Relaxed crystal structures

TbAgS2 (P-421m), relaxed in r2SCAN:
{"group": "P-42_1m", "cell": {"a": 6.551, "c": 4.102}, "sites": [["Ag", "2a", 0, 0, 0], ["Tb", "2c", 0, 0.5, 0.2314], ["S", "4e", 0.2007, 0.7007, 0.7345]]}

Tb2S3 (R-3c), relaxed in r2SCAN:
{"group": "R-3c", "cell": {"a": 6.92, "c": 18.532}, "sites": [["Tb", "12c", 0, 0, 0.3511], ["S", "18e", 0.3004, 0, 0.25]]}

TbBS3 (P63/m), relaxed in r2SCAN:
{"group": "P6_3/m", "cell": {"a": 6.011, "c": 7.27}, "sites": [["Tb", "2b", 0, 0, 0], ["B", "2c", "1/3", "2/3", 0.25], ["S", "6h", 0.3327, 0.3631, 0.25]]}

CsTbS2 (R-3m), relaxed in r2SCAN:
{"group": "R-3m", "cell": {"a": 4.098, "c": 24.203}, "sites": [["Cs", "3a", 0, 0, 0], ["Tb", "3b", 0, 0, 0.5], ["S", "6c", 0, 0, 0.2274]]}

Cs3TbS3 (C2/m), relaxed in r2SCAN:
{"group": "C2/m", "cell": {"a": 9.516, "b": 14.516, "c": 8.503, "beta": 101.44}, "sites": [["Cs", "4g", 0, 0.2535, 0], ["Cs", "4h", 0, 0.1823, 0.5], ["Cs", "4i", 0.6239, 0, 0.3617], ["Tb", "4i", 0.1753, 0, 0.142], ["S", "4i", 0.0942, 0, 0.8233], ["S", "8j", 0.3045, 0.1438, 0.2719]]}

CsTbS2 (C2/c), relaxed in r2SCAN:
{"group": "C2/c", "cell": {"a": 9.65, "b": 9.91, "c": 7.239, "beta": 122.81}, "sites": [["Cs", "4e", 0, 0.3973, 0.25], ["Tb", "4e", 0, -0.0438, 0.25], ["S", "8f", 0.1782, 0.1154, 0.1719]]}

CsTbS2 (I4/mcm), relaxed in r2SCAN:
{"group": "I4/mcm", "cell": {"a": 8.496, "c": 7.367}, "sites": [["Cs", "4a", 0, 0, 0.25], ["Tb", "4b", 0, 0.5, 0.25], ["S", "8h", 0.1572, 0.6572, 0]]}

Rb3TbS3 (C2/m), relaxed in r2SCAN:
{"group": "C2/m", "cell": {"a": 9.148, "b": 14.083, "c": 8.138, "beta": 99.6}, "sites": [["Rb", "4g", 0, 0.2486, 0], ["Rb", "4h", 0, 0.1826, 0.5], ["Rb", "4i", 0.6203, 0, 0.3668], ["Tb", "4i", 0.1813, 0, 0.1401], ["S", "4i", 0.0958, 0, 0.8106], ["S", "8j", 0.3119, 0.148, 0.2727]]}

TbScS3 (R32), relaxed in r2SCAN:
{"group": "R32", "cell": {"a": 6.7, "c": 18.066}, "sites": [["Tb", "6c", 0, 0, 0.0999], ["Sc", "6c", 0, 0, 0.4018], ["S", "9d", 0.3196, 0, 0], ["S", "9e", 0.7107, 0, 0.5]]}

Tb3ScS6 (R3), relaxed in r2SCAN:
{"group": "R3", "cell": {"a": 6.809, "c": 18.248}, "sites": [["Tb", "3a", 0, 0, 0.1], ["Tb", "3a", 0, 0, 0.8984], ["Tb", "3a", 0, 0, 0.6031], ["Sc", "3a", 0, 0, 0.4025], ["S", "9b", 0.2972, -0.0233, -0.0008], ["S", "9b", 0.7026, -0.0067, 0.4964]]}

Tb3ScS6 (C2), relaxed in r2SCAN:
{"group": "C2", "cell": {"a": 7.005, "b": 11.328, "c": 6.685, "beta": 109.75}, "sites": [["Tb", "2a", 0, 0.1973, 0], ["Tb", "2a", 0, 0.8415, 0], ["Sc", "2b", 0, 0.021, 0.5], ["Tb", "2b", 0, 0.6667, 0.5], ["S", "4c", 0.2125, 0.0197, 0.2572], ["S", "4c", 0.2792, 0.3469, 0.2595], ["S", "4c", 0.2551, 0.6757, 0.2537]]}

Tb3ScS6 (C2/m), relaxed in r2SCAN:
{"group": "C2/m", "cell": {"a": 12.269, "b": 3.767, "c": 9.595, "beta": 93.51}, "sites": [["Sc", "2a", 0, 0, 0], ["Tb", "2c", 0, 0, 0.5], ["Tb", "4i", 0.7495, 0, 0.2254], ["S", "4i", 0.0908, 0, 0.2449], ["S", "4i", 0.3612, 0, 0.0534], ["S", "4i", 0.3547, 0, 0.4081]]}

Tb2S3 (Cmcm), relaxed in r2SCAN:
{"group": "Cmcm", "cell": {"a": 3.819, "b": 12.64, "c": 9.571}, "sites": [["Tb", "4a", 0, 0, 0], ["Tb", "4c", 0, 0.7502, 0.25], ["S", "4c", 0, 0.0984, 0.25], ["S", "8f", 0, 0.355, 0.0719]]}
